Relaxed structures from a DFT study of an adatom of Ni on free-standing monolayer InSe

They can include metastable forms and reference structures, such as a clean host or a free molecule. Learned potentials proposed many of the starting structures, and made any amorphous part.

A slab (In72NiSe72), relaxed in r2SCAN+rVV10:
145
Lattice="24.0428 0 0 -12.0214 20.8217 0 0 0 21" pbc="T T F"
Se -2.001 5.801 7.746
Se -9.996 19.65 7.744
Se 5.994 19.65 7.749
Se -0.011 2.302 7.764
Se 4.011 2.306 7.78
Se 8.017 2.31 7.779
Se 12.026 2.31 7.78
Se 16.031 2.306 7.783
Se 20.051 2.302 7.764
Se 2.003 5.783 7.782
Se 6.013 5.78 7.777
Se 10.021 5.78 7.779
Se 14.028 5.779 7.777
Se 18.038 5.782 7.783
Se 4.01 9.25 7.78
Se 16.032 9.249 7.78
Se -4.005 9.253 7.78
Se 0.004 9.253 7.781
Se 8.017 9.251 7.78
Se 12.024 9.25 7.78
Se -6.008 12.72 7.78
Se -2 12.721 7.779
Se 2.007 12.72 7.781
Se 6.014 12.721 7.781
Se 10.02 12.721 7.777
Se 14.027 12.721 7.779
Se -8.009 16.188 7.778
Se -4.003 16.19 7.778
Se 0.003 16.19 7.78
Se 4.008 16.188 7.781
Se 8.014 16.192 7.784
Se 12.028 16.192 7.783
Se -6.005 19.66 7.78
Se -2.001 19.661 7.779
Se 2.003 19.66 7.781
Se 10.02 19.675 7.761
In -2.001 3.494 9.032
In 1.992 3.457 9.028
In 18.051 3.457 9.032
In 10.021 17.366 9.03
In -11.995 20.802 9.03
In 7.994 20.804 9.03
In 6.014 3.468 9.055
In 10.021 3.466 9.055
In 14.028 3.468 9.056
In -3.996 6.939 9.054
In -0.006 6.938 9.054
In 4.012 6.936 9.056
In 8.016 6.936 9.053
In 12.025 6.936 9.053
In 16.029 6.936 9.056
In -6.009 10.407 9.056
In -2.001 10.409 9.055
In 2.008 10.407 9.057
In 6.013 10.407 9.056
In 10.021 10.408 9.054
In 14.028 10.407 9.055
In -8.011 13.876 9.055
In -4.004 13.877 9.055
In 0.003 13.877 9.056
In 4.01 13.876 9.057
In 8.019 13.875 9.057
In 12.023 13.875 9.056
In -6.006 17.346 9.053
In -2 17.348 9.055
In 2.005 17.347 9.056
In -10.008 17.354 9.052
In 6.007 17.353 9.056
In -8.014 20.81 9.052
In -4.003 20.818 9.055
In 0.002 20.818 9.056
In 4.011 20.81 9.055
In 1.978 3.449 11.811
In 18.067 3.449 11.816
In -2.001 3.494 11.816
In 6.01 3.467 11.839
In 10.021 3.466 11.84
In 14.033 3.468 11.841
In -3.998 6.932 11.841
In -0.004 6.929 11.842
In 4.008 6.933 11.841
In 8.016 6.936 11.838
In 12.025 6.936 11.838
In 16.032 6.932 11.841
In -6.008 10.406 11.84
In -2.001 10.406 11.84
In 2.007 10.406 11.841
In 6.013 10.408 11.841
In 10.021 10.408 11.839
In 14.029 10.407 11.84
In -8.012 13.878 11.84
In -4.004 13.877 11.84
In 0.003 13.877 11.841
In 4.011 13.878 11.842
In 8.021 13.881 11.842
In 12.021 13.88 11.84
In -6.008 17.347 11.838
In -2 17.348 11.84
In 2.008 17.348 11.841
In -10.016 17.356 11.839
In 6.016 17.356 11.843
In 10.023 17.385 11.814
In -11.996 20.804 11.814
In -8.021 20.816 11.839
In -4.005 20.818 11.839
In 0.003 20.818 11.84
In 4.018 20.816 11.842
In 7.994 20.805 11.814
Ni 22.051 1.153 12.882
Se 3.995 2.314 13.1
Se 8.015 2.31 13.114
Se 12.027 2.311 13.114
Se 16.048 2.315 13.102
Se -2.002 5.775 13.129
Se 2.003 5.763 13.1
Se 6.014 5.78 13.115
Se 10.02 5.78 13.113
Se 14.027 5.78 13.117
Se 18.039 5.764 13.101
Se -4.005 9.248 13.114
Se 0.002 9.246 13.113
Se 4.009 9.247 13.116
Se 8.017 9.25 13.114
Se 16.032 9.248 13.115
Se 12.024 9.25 13.113
Se -6.009 12.721 13.115
Se -2.001 12.72 13.116
Se 2.007 12.72 13.116
Se 6.016 12.723 13.116
Se 10.021 12.72 13.118
Se 14.026 12.723 13.115
Se -8.014 16.193 13.113
Se -4.005 16.191 13.114
Se 0.003 16.191 13.115
Se 4.013 16.193 13.115
Se 8.031 16.203 13.1
Se 12.014 16.202 13.099
Se -10.021 19.663 13.127
Se -6.012 19.662 13.111
Se -2.002 19.662 13.115
Se 2.008 19.663 13.114
Se 6.018 19.664 13.128
Se 0.037 2.332 13.254
Se 20.008 2.324 13.254
Se 10.015 19.625 13.256

A slab (In72NiSe72, charge +1, net moment 1 μB), relaxed in r2SCAN+rVV10:
145
Lattice="24.0428 0 0 -12.0214 20.8217 0 0 0 21" pbc="T T F"
Se 0.007 2.426 7.425
Se 9.923 19.603 7.423
Se 4.026 2.322 7.548
Se 12.024 16.175 7.549
Se -9.935 19.618 7.452
Se 8.026 2.314 7.576
Se 12.028 2.311 7.584
Se 16.03 2.312 7.581
Se 20.033 2.316 7.563
Se -2.008 5.8 7.576
Se 2.013 5.807 7.564
Se 6.019 5.79 7.569
Se 10.026 5.783 7.577
Se 14.031 5.781 7.582
Se 18.035 5.784 7.58
Se 12.027 9.249 7.577
Se -4.009 9.259 7.583
Se -0.002 9.266 7.571
Se 4.007 9.263 7.571
Se 8.015 9.254 7.573
Se 16.035 9.251 7.584
Se -6.012 12.725 7.586
Se -2.008 12.729 7.582
Se 1.998 12.728 7.578
Se 6.004 12.721 7.571
Se 10.017 12.715 7.57
Se 14.031 12.716 7.576
Se -8.014 16.188 7.585
Se -4.009 16.196 7.578
Se -0.006 16.197 7.582
Se 3.996 16.191 7.571
Se 7.999 16.176 7.566
Se -6.005 19.669 7.585
Se -2.004 19.666 7.586
Se 1.999 19.664 7.583
Se 5.995 19.661 7.577
In 24.028 0.008 8.367
In 4.013 0.016 8.821
In -2.003 3.48 8.809
In 2.024 3.487 8.797
In 6.032 3.483 8.842
In 0.004 6.96 8.842
In 4.024 6.957 8.846
In 8.009 13.859 8.847
In 12.022 13.857 8.842
In 5.996 17.339 8.843
In 10.014 17.328 8.797
In 14.016 17.339 8.821
In 8.007 20.817 8.809
In 8.025 0.008 8.861
In 12.02 0 8.864
In 16.013 0.002 8.859
In 10.029 3.474 8.857
In 14.026 3.472 8.86
In 18.024 3.476 8.851
In 8.026 6.944 8.85
In 12.027 6.938 8.857
In 16.028 6.94 8.86
In -4.016 6.953 8.859
In -6.011 10.413 8.864
In -2.005 10.418 8.857
In 2.004 10.417 8.852
In 6.013 10.41 8.851
In 10.022 10.4 8.851
In 14.028 10.401 8.857
In -4.008 13.884 8.861
In -0.004 13.884 8.857
In 4.003 13.879 8.852
In 16.028 13.869 8.862
In -6.004 17.348 8.853
In 1.997 17.35 8.857
In -2.006 17.352 8.861
In 23.978 0.034 11.122
In 8.012 0.008 11.647
In 16.025 0 11.644
In 20.027 0.024 11.605
In 4.009 0.065 11.615
In 2.085 3.505 11.589
In 6.051 3.494 11.629
In 10.033 3.473 11.643
In 14.028 3.47 11.647
In 18.019 3.479 11.639
In 22.014 3.467 11.605
In -4.009 6.945 11.644
In 8.029 6.946 11.636
In 12.029 6.937 11.643
In 16.031 6.939 11.647
In 0.006 6.953 11.624
In 4.026 6.959 11.631
In -2.004 10.417 11.643
In 2.003 10.415 11.638
In 6.013 10.41 11.637
In 10.021 10.397 11.637
In 14.03 10.398 11.644
In 12.022 13.835 11.63
In -4.012 13.888 11.646
In -0.005 13.885 11.643
In 4.004 13.88 11.638
In 8.008 13.856 11.632
In 16.021 13.88 11.647
In 1.999 17.35 11.643
In 6.004 17.341 11.625
In 10.029 17.267 11.59
In 13.971 17.318 11.616
In -6.019 17.357 11.634
In -2.012 17.353 11.647
In 12.019 -0.001 11.651
In -6.01 10.414 11.65
Se 0.054 2.289 12.84
Se 10.064 19.632 12.845
Se -10.117 19.723 12.823
Se 4.029 2.343 12.915
Se 8.022 2.32 12.922
Se 12.028 2.312 12.925
Se 16.038 2.31 12.924
Se 20.048 2.307 12.906
Se -1.987 5.759 12.893
Se 2.012 5.784 12.893
Se 6.019 5.793 12.913
Se 10.023 5.784 12.919
Se 14.031 5.781 12.923
Se 18.04 5.779 12.924
Se -4.002 9.252 12.923
Se 0 9.251 12.915
Se 4.007 9.259 12.916
Se 8.015 9.254 12.916
Se 12.024 9.25 12.919
Se 16.034 9.25 12.925
Se -6.017 12.734 12.924
Se -2.009 12.729 12.92
Se 2.001 12.726 12.916
Se 6.007 12.723 12.917
Se 10.014 12.714 12.913
Se 14.024 12.715 12.922
Se -8.05 16.225 12.899
Se -4.026 16.206 12.922
Se -0.006 16.198 12.921
Se 4.011 16.197 12.916
Se 8.02 16.189 12.893
Se 12.008 16.163 12.915
Se -6.054 19.682 12.898
Se -2.015 19.667 12.924
Se 2.008 19.663 12.923
Se 6.041 19.665 12.893
Ni 23.985 0.034 13.577

A slab (In72NiSe72, charge +2, net moment 2 μB), relaxed in HSE06:
145
Lattice="24.2335 0 0 -12.1167 20.9868 0 0 0 21" pbc="T T F"
Se 0.02 2.344 7.379
Se 20.175 2.343 7.378
Se -2.019 5.896 7.411
Se -10.039 19.787 7.41
Se 6.001 19.788 7.41
Se 10.097 19.798 7.38
Se 4.066 2.331 7.491
Se 8.083 2.334 7.511
Se 12.112 2.334 7.511
Se 16.13 2.331 7.492
Se 6.067 5.834 7.513
Se 10.098 5.831 7.519
Se 14.129 5.834 7.514
Se 2.032 5.852 7.491
Se 18.163 5.852 7.492
Se -4.043 9.348 7.49
Se 0.005 9.348 7.49
Se 4.044 9.33 7.511
Se 8.08 9.326 7.518
Se 12.115 9.326 7.519
Se 16.151 9.33 7.511
Se -6.057 12.825 7.502
Se -2.019 12.831 7.498
Se 2.019 12.825 7.502
Se 6.059 12.819 7.511
Se 10.098 12.816 7.513
Se 14.137 12.819 7.511
Se -8.062 16.308 7.49
Se -4.033 16.32 7.498
Se -0.005 16.32 7.498
Se 4.024 16.308 7.49
Se 8.064 16.3 7.491
Se 12.131 16.3 7.491
Se -6.038 19.814 7.49
Se -2.019 19.82 7.502
Se 2 19.815 7.49
In -2.02 3.54 8.544
In -12.08 20.966 8.542
In 8.041 20.966 8.543
In 2.024 3.5 8.646
In 18.172 3.5 8.646
In 10.098 17.484 8.646
In -4.039 7.024 8.721
In 0.001 7.024 8.721
In -10.072 17.474 8.72
In 6.034 17.474 8.721
In -8.052 20.973 8.72
In 4.014 20.972 8.721
In 8.089 0 8.76
In 12.106 0 8.76
In 6.083 3.51 8.765
In 10.098 3.503 8.772
In 14.112 3.51 8.765
In 4.063 7.01 8.765
In 8.087 7 8.776
In 12.109 7 8.777
In 16.133 7.01 8.765
In -6.064 10.502 8.76
In -2.019 10.508 8.75
In 2.025 10.502 8.76
In 6.064 10.49 8.772
In 10.098 10.483 8.776
In 14.131 10.49 8.772
In -8.072 13.981 8.76
In -4.037 13.992 8.758
In -0.001 13.992 8.758
In 4.034 13.981 8.76
In 8.077 13.963 8.765
In 12.119 13.963 8.765
In -6.045 17.481 8.75
In -2.019 17.487 8.758
In 2.007 17.481 8.75
In -2.02 3.623 11.327
In -12.006 20.923 11.325
In 7.968 20.925 11.326
In 2.205 3.604 11.459
In 17.991 3.604 11.46
In -4.044 7.022 11.523
In 0.006 7.022 11.523
In 10.098 17.274 11.459
In -10.076 17.47 11.522
In 6.038 17.47 11.522
In -8.051 20.978 11.522
In 4.013 20.978 11.522
In 6.096 3.511 11.569
In 10.098 3.503 11.574
In 14.099 3.511 11.569
In 4.07 7.021 11.569
In 8.087 7 11.579
In 12.108 7 11.579
In 16.126 7.021 11.569
In -6.06 10.502 11.561
In -2.019 10.503 11.551
In 2.022 10.502 11.561
In 6.064 10.49 11.574
In 10.098 10.483 11.579
In 14.132 10.49 11.574
In -8.071 13.984 11.561
In -4.037 13.992 11.559
In -0.001 13.992 11.559
In 4.033 13.984 11.561
In 8.071 13.952 11.569
In 12.124 13.952 11.569
In -6.049 17.484 11.551
In -2.019 17.487 11.559
In 2.011 17.484 11.551
In -4.03 20.984 11.561
In -0.008 20.984 11.561
Se -0.111 2.267 12.68
Se 20.307 2.266 12.683
Se 10.098 19.949 12.678
Se 4.031 2.322 12.805
Se 8.08 2.325 12.831
Se 12.116 2.325 12.831
Se 16.164 2.322 12.805
Se -2.019 5.807 12.759
Se 2.008 5.827 12.805
Se 6.059 5.829 12.834
Se 10.098 5.827 12.838
Se 14.137 5.829 12.834
Se 18.188 5.827 12.805
Se -4.036 9.318 12.806
Se -0.002 9.318 12.806
Se 4.034 9.332 12.831
Se 8.077 9.328 12.838
Se 12.119 9.328 12.838
Se 16.161 9.332 12.831
Se -6.056 12.826 12.821
Se -2.019 12.822 12.816
Se 2.018 12.826 12.821
Se 6.052 12.827 12.831
Se 10.098 12.825 12.834
Se 14.143 12.827 12.831
Se -8.084 16.33 12.806
Se -4.041 16.324 12.816
Se 0.003 16.324 12.816
Se 4.046 16.33 12.806
Se 8.074 16.334 12.805
Se 12.121 16.334 12.805
Se -10.116 19.832 12.759
Se -6.067 19.823 12.806
Se -2.019 19.818 12.821
Se 2.029 19.823 12.806
Se 6.078 19.832 12.759
Ni 22.216 1.163 13.622

A slab (In72NiSe72, charge +2, net moment 2 μB), relaxed in HSE06:
145
Lattice="24.2335 0 0 -12.1167 20.9868 0 0 0 21" pbc="T T F"
Se 0.001 2.467 7.313
Se -9.98 19.754 7.315
Se 9.982 19.754 7.312
Se 4.069 2.348 7.481
Se 8.094 2.331 7.532
Se 12.117 2.329 7.543
Se 16.141 2.332 7.531
Se 20.165 2.35 7.48
Se 6.067 5.843 7.531
Se 10.101 5.831 7.541
Se 14.134 5.831 7.541
Se 18.168 5.843 7.531
Se -2.029 5.862 7.519
Se 2.03 5.862 7.519
Se -4.039 9.335 7.546
Se 0.001 9.342 7.535
Se 4.041 9.335 7.546
Se 8.076 9.329 7.543
Se 12.118 9.324 7.54
Se 16.159 9.329 7.543
Se -6.052 12.821 7.546
Se -2.017 12.826 7.547
Se 2.018 12.826 7.547
Se 6.053 12.82 7.546
Se 10.091 12.812 7.53
Se 14.145 12.812 7.531
Se -8.054 16.299 7.52
Se -4.026 16.316 7.536
Se 0 16.321 7.547
Se 4.027 16.316 7.535
Se 8.055 16.298 7.517
Se 12.119 16.289 7.48
Se -6.025 19.813 7.52
Se -2.012 19.818 7.547
Se 2.013 19.818 7.546
Se 6.026 19.813 7.518
In 0 0 8.127
In 4.06 0.006 8.679
In 20.175 0.006 8.675
In 2.036 3.513 8.677
In 22.199 3.512 8.676
In 10.093 17.468 8.674
In 14.142 17.468 8.678
In 8.104 0.009 8.795
In 12.118 0.003 8.806
In 16.131 0.009 8.794
In 6.095 3.519 8.77
In 10.111 3.506 8.798
In 14.124 3.506 8.797
In 18.14 3.519 8.769
In 0.001 7.021 8.774
In 4.06 7.013 8.794
In 8.092 7.002 8.797
In 12.117 6.996 8.8
In 16.143 7.002 8.797
In 20.175 7.013 8.794
In -2.019 10.5 8.802
In 2.021 10.5 8.802
In 6.062 10.492 8.806
In 10.099 10.478 8.797
In 14.136 10.478 8.797
In 18.173 10.492 8.806
In 12.118 13.949 8.769
In -4.032 13.987 8.803
In 0.001 13.991 8.805
In 4.034 13.987 8.802
In 8.074 13.965 8.793
In 16.162 13.965 8.794
In -6.036 17.477 8.776
In -2.012 17.486 8.803
In 2.014 17.486 8.802
In 6.037 17.476 8.773
In 0.001 0.001 10.888
In 4.127 0.095 11.492
In 20.107 0.096 11.489
In 2.147 3.526 11.491
In 22.087 3.526 11.49
In 10.137 17.364 11.488
In 14.098 17.365 11.492
In 8.094 0.01 11.597
In 12.118 0.003 11.608
In 16.141 0.01 11.596
In 6.127 3.537 11.573
In 10.114 3.506 11.6
In 14.121 3.506 11.599
In 18.109 3.537 11.573
In 0.001 6.999 11.57
In 4.056 7.004 11.596
In 8.094 7.006 11.6
In 12.117 6.996 11.602
In 16.141 7.006 11.599
In 20.179 7.004 11.596
In -2.017 10.495 11.603
In 2.018 10.495 11.603
In 6.062 10.492 11.608
In 10.097 10.475 11.599
In 14.138 10.475 11.599
In 18.173 10.492 11.608
In 12.117 13.913 11.572
In -4.036 13.992 11.604
In 0.001 13.991 11.606
In 4.038 13.992 11.603
In 8.079 13.973 11.595
In 16.155 13.973 11.597
In -6.054 17.487 11.571
In -2.019 17.487 11.604
In 2.02 17.487 11.603
In 6.056 17.487 11.569
Se 0 2.144 12.594
Se -10.26 19.915 12.596
Se 10.26 19.914 12.591
Se 4.067 2.348 12.823
Se 20.168 2.347 12.822
Se -2.007 5.779 12.817
Se 2.008 5.779 12.817
Se 12.117 16.291 12.822
Se -8.115 16.358 12.818
Se 8.116 16.359 12.816
Se -6.107 19.836 12.818
Se 6.109 19.836 12.816
Se 8.085 2.335 12.857
Se 12.118 2.332 12.865
Se 16.15 2.335 12.856
Se 6.065 5.834 12.856
Se 10.099 5.83 12.86
Se 14.136 5.83 12.86
Se 18.17 5.833 12.856
Se -4.033 9.319 12.86
Se 0.001 9.304 12.852
Se 4.035 9.319 12.86
Se 8.078 9.328 12.865
Se 12.117 9.326 12.86
Se 16.156 9.328 12.865
Se -6.063 12.833 12.861
Se -2.021 12.824 12.861
Se 2.023 12.824 12.86
Se 6.064 12.834 12.86
Se 10.098 12.818 12.855
Se 14.137 12.818 12.856
Se -4.059 16.335 12.853
Se 0.001 16.326 12.861
Se 4.061 16.335 12.852
Se -2.028 19.821 12.861
Se 2.03 19.821 12.86
Ni -0.001 0 13.688

A slab (In72NiSe72, net moment 2 μB), relaxed in HSE06:
145
Lattice="24.2335 0 0 -12.1167 20.9868 0 0 0 21" pbc="T T F"
Se -0.001 2.497 7.632
Se -9.996 19.76 7.583
Se 9.992 19.758 7.579
Se 4.012 2.347 7.813
Se 8.071 2.332 7.786
Se 12.117 2.329 7.791
Se 16.163 2.332 7.787
Se 20.222 2.346 7.817
Se -2.022 5.832 7.83
Se 2.02 5.834 7.828
Se 6.055 5.827 7.779
Se 10.096 5.823 7.783
Se 14.137 5.823 7.784
Se 18.177 5.826 7.782
Se -4.037 9.333 7.78
Se -0.001 9.334 7.786
Se 4.035 9.334 7.778
Se 8.073 9.319 7.779
Se 12.116 9.317 7.778
Se 16.16 9.318 7.781
Se -6.056 12.821 7.781
Se -2.019 12.828 7.786
Se 2.017 12.828 7.785
Se 6.054 12.821 7.779
Se 10.091 12.812 7.772
Se 14.141 12.812 7.773
Se -8.062 16.302 7.757
Se -4.034 16.323 7.778
Se -0.001 16.328 7.785
Se 4.031 16.323 7.777
Se 8.059 16.301 7.755
Se 12.117 16.307 7.792
Se -6.055 19.823 7.793
Se -2.021 19.824 7.788
Se 2.018 19.824 7.788
Se 6.052 19.823 7.793
In -0.003 0.052 8.544
In 8.079 0.003 9.045
In 16.152 0.003 9.045
In 6.056 3.502 9.042
In 10.093 3.494 9.04
In 14.14 3.493 9.041
In 18.177 3.501 9.045
In 4.052 7.01 9.044
In 8.075 6.988 9.035
In 12.116 6.987 9.035
In 16.158 6.988 9.037
In 20.181 7.01 9.047
In -6.057 10.492 9.036
In -2.02 10.497 9.042
In 2.018 10.497 9.041
In 6.056 10.491 9.033
In 10.095 10.481 9.029
In 14.138 10.481 9.03
In -8.077 13.987 9.029
In -4.04 13.993 9.035
In -0.001 13.996 9.039
In 4.038 13.993 9.034
In 8.075 13.986 9.027
In 12.116 13.962 9.026
In -10.09 17.508 8.994
In -6.062 17.478 9.024
In -2.021 17.491 9.039
In 2.018 17.491 9.039
In 6.06 17.477 9.024
In 10.088 17.506 8.99
In -8.11 20.972 9.004
In -0.001 20.984 9.046
In 8.109 20.969 9.004
In -1.992 3.5 9.091
In 1.993 3.501 9.086
In -0.001 7.017 9.066
In 12.11 19.844 11.043
In 3.971 0.01 11.815
In 8.06 0.002 11.842
In 16.169 0.002 11.842
In 20.259 0.005 11.815
In 6.051 3.502 11.839
In 10.092 3.491 11.84
In 14.141 3.49 11.841
In 18.183 3.5 11.842
In -4.051 7.014 11.84
In 4.05 7.015 11.838
In 8.074 6.986 11.835
In 12.116 6.984 11.834
In 16.159 6.985 11.837
In -6.059 10.495 11.834
In -2.022 10.503 11.842
In 2.02 10.503 11.841
In 6.058 10.494 11.832
In 10.092 10.473 11.828
In 14.14 10.472 11.829
In 12.116 13.925 11.821
In -4.043 13.999 11.835
In -0.001 14 11.838
In 4.04 13.998 11.833
In 8.075 13.979 11.828
In 16.155 13.982 11.829
In 10.1 17.422 11.813
In 14.126 17.431 11.817
In -6.069 17.486 11.823
In -2.024 17.494 11.838
In 2.021 17.493 11.838
In 6.065 17.484 11.822
In -0.002 20.983 11.845
In -1.946 3.477 11.906
In 1.952 3.48 11.901
In 0 7.019 11.861
Se 4.026 2.326 13.078
Se 8.068 2.332 13.096
Se 12.116 2.33 13.093
Se 16.165 2.331 13.097
Se 20.21 2.322 13.078
Se 6.058 5.829 13.097
Se 10.096 5.824 13.09
Se 14.136 5.824 13.091
Se 18.176 5.828 13.099
Se -2.038 5.862 13.084
Se 2.039 5.863 13.082
Se -4.044 9.344 13.098
Se 4.043 9.344 13.097
Se 8.073 9.318 13.086
Se 12.116 9.317 13.084
Se 16.159 9.318 13.088
Se -0.001 9.355 13.106
Se -6.061 12.828 13.087
Se -2.023 12.839 13.091
Se 2.021 12.838 13.09
Se 6.058 12.826 13.086
Se 10.087 12.801 13.086
Se 14.144 12.801 13.087
Se -8.075 16.311 13.097
Se -4.049 16.332 13.088
Se -0.002 16.332 13.091
Se 4.045 16.331 13.087
Se 8.069 16.307 13.096
Se 12.114 16.26 13.068
Se -10.155 19.819 13.107
Se -6.107 19.827 13.056
Se -2.032 19.824 13.094
Se 2.028 19.823 13.095
Se 6.102 19.825 13.055
Se 10.141 19.802 13.115
Ni -0.019 0.268 13.196
Se 0.006 2.606 13.421

A slab (In72NiSe72), relaxed in HSE06:
145
Lattice="24.2335 0 0 -12.1167 20.9868 0 0 0 21" pbc="T T F"
Se 0.002 2.503 7.629
Se -9.993 19.762 7.584
Se 9.995 19.761 7.58
Se 4.015 2.348 7.819
Se 8.073 2.334 7.791
Se 12.119 2.331 7.796
Se 16.165 2.334 7.791
Se 20.224 2.348 7.821
Se -2.019 5.835 7.835
Se 2.023 5.836 7.834
Se 6.058 5.829 7.786
Se 10.098 5.825 7.789
Se 14.139 5.825 7.789
Se 18.18 5.829 7.786
Se -4.034 9.335 7.785
Se 0.002 9.336 7.792
Se 4.038 9.335 7.785
Se 8.075 9.321 7.786
Se 12.119 9.319 7.784
Se 16.163 9.321 7.786
Se -6.053 12.824 7.785
Se -2.016 12.83 7.791
Se 2.02 12.83 7.791
Se 6.057 12.823 7.785
Se 10.094 12.814 7.778
Se 14.144 12.814 7.779
Se -8.058 16.304 7.761
Se -4.03 16.325 7.782
Se 0.002 16.329 7.789
Se 4.034 16.325 7.781
Se 8.061 16.303 7.759
Se 12.119 16.309 7.796
Se -6.052 19.826 7.798
Se -2.018 19.826 7.792
Se 2.021 19.826 7.792
Se 6.055 19.826 7.797
In 0 0.057 8.544
In 8.082 0.005 9.049
In 12.119 0 9.05
In 16.155 0.005 9.049
In 6.058 3.503 9.048
In 10.096 3.496 9.046
In 14.142 3.496 9.046
In 18.179 3.504 9.05
In 8.078 6.99 9.042
In 12.119 6.989 9.041
In 16.16 6.99 9.042
In -6.054 10.494 9.04
In -2.018 10.499 9.047
In 2.021 10.499 9.047
In 6.058 10.494 9.04
In 10.097 10.483 9.035
In 14.141 10.483 9.035
In -8.073 13.989 9.034
In -4.037 13.995 9.039
In 0.002 13.998 9.044
In 4.041 13.995 9.039
In 8.078 13.989 9.033
In 12.119 13.964 9.032
In -10.088 17.511 8.996
In -6.058 17.48 9.029
In -2.018 17.493 9.043
In 2.021 17.493 9.043
In 6.062 17.48 9.027
In 10.091 17.51 8.992
In -8.108 20.972 9.01
In 8.112 20.972 9.008
In -1.988 3.501 9.092
In 1.994 3.501 9.09
In -4.051 7.012 9.052
In 0.002 7.019 9.071
In 4.054 7.012 9.051
In 12.116 19.849 11.045
In 3.973 0.006 11.821
In 8.061 0.001 11.846
In 16.168 0.001 11.846
In 20.258 0.005 11.819
In 6.049 3.5 11.846
In 10.091 3.49 11.846
In 14.14 3.49 11.846
In 18.181 3.499 11.847
In 4.049 7.013 11.845
In 8.073 6.984 11.842
In 12.115 6.983 11.84
In 16.157 6.984 11.842
In 20.181 7.013 11.845
In -6.06 10.494 11.839
In -2.022 10.501 11.848
In 2.019 10.501 11.848
In 6.056 10.493 11.839
In 10.091 10.471 11.834
In 14.139 10.471 11.835
In 12.115 13.925 11.828
In -4.044 13.997 11.839
In -0.002 13.999 11.843
In 4.039 13.996 11.839
In 8.075 13.979 11.833
In 16.154 13.981 11.834
In 10.102 17.425 11.817
In 14.126 17.427 11.821
In -6.069 17.484 11.827
In -2.025 17.492 11.842
In 2.02 17.492 11.842
In 6.064 17.483 11.825
In -0.002 20.982 11.85
In -1.951 3.475 11.907
In 1.949 3.475 11.904
In -0.002 7.017 11.866
Se 4.024 2.323 13.082
Se 8.067 2.33 13.101
Se 12.115 2.329 13.098
Se 16.163 2.33 13.102
Se 20.207 2.322 13.082
Se 6.056 5.827 13.104
Se 10.095 5.822 13.096
Se 14.135 5.823 13.096
Se 18.174 5.827 13.104
Se -2.04 5.858 13.088
Se 2.036 5.858 13.087
Se -4.045 9.343 13.103
Se 4.041 9.342 13.103
Se 8.072 9.317 13.093
Se 12.115 9.316 13.09
Se 16.158 9.317 13.092
Se -0.002 9.352 13.112
Se -6.062 12.826 13.092
Se -2.024 12.837 13.095
Se 2.02 12.837 13.095
Se 6.057 12.826 13.092
Se 10.086 12.8 13.092
Se 14.143 12.801 13.092
Se -8.075 16.31 13.1
Se -4.049 16.33 13.091
Se -0.002 16.331 13.096
Se 4.045 16.33 13.091
Se 8.07 16.309 13.098
Se 12.113 16.259 13.074
Se -10.148 19.81 13.12
Se -6.105 19.825 13.062
Se -2.032 19.822 13.099
Se 2.028 19.822 13.099
Se 6.101 19.824 13.06
Se 10.141 19.805 13.119
Ni -0.007 0.257 13.208
Se 0 2.597 13.42
